Relaxed crystal structures

BaSr2I6 (C2/c), relaxed in r2SCAN:
{"group": "C2/c", "cell": {"a": 18.421, "b": 8.369, "c": 11.992, "beta": 114.05}, "sites": [["Ba", "4e", 0, 0.0484, 0.25], ["Sr", "8f", 0.1437, 0.4452, 0.6306], ["I", "8f", 0.0296, 0.2419, 0.9889], ["I", "8f", 0.1406, 0.3546, 0.3643], ["I", "8f", 0.1878, 0.1302, 0.8063]]}

Ba3Sr3Sb2N2 (P63/mmc), relaxed in r2SCAN:
{"group": "P6_3/mmc", "cell": {"a": 7.475, "c": 12.62}, "sites": [["Ba", "6h", 0.8268, 0.6536, 0.25], ["Sr", "6g", 0.5, 0, 0], ["Sb", "2a", 0, 0, 0], ["Sb", "2c", "1/3", "2/3", 0.25], ["N", "4f", "1/3", "2/3", 0.6143]]}

BaSrCaSeO6 (F-43m), relaxed in r2SCAN:
{"group": "F-43m", "cell": {"a": 8.109}, "sites": [["Ba", "4a", 0, 0, 0], ["Sr", "4b", 0.5, 0.5, 0.5], ["Ca", "4c", 0.25, 0.25, 0.25], ["Se", "4d", 0.75, 0.75, 0.75], ["O", "24g", 0.5273, 0.25, 0.25]]}

Ba2CaWO6 (Fm-3m), relaxed in PBE0:
{"group": "Fm-3m", "cell": {"a": 8.396}, "sites": [["Ba", "8c", 0.25, 0.25, 0.25], ["Ca", "4a", 0, 0, 0], ["W", "4b", 0.5, 0.5, 0.5], ["O", "24e", 0.2718, 0, 0]]}
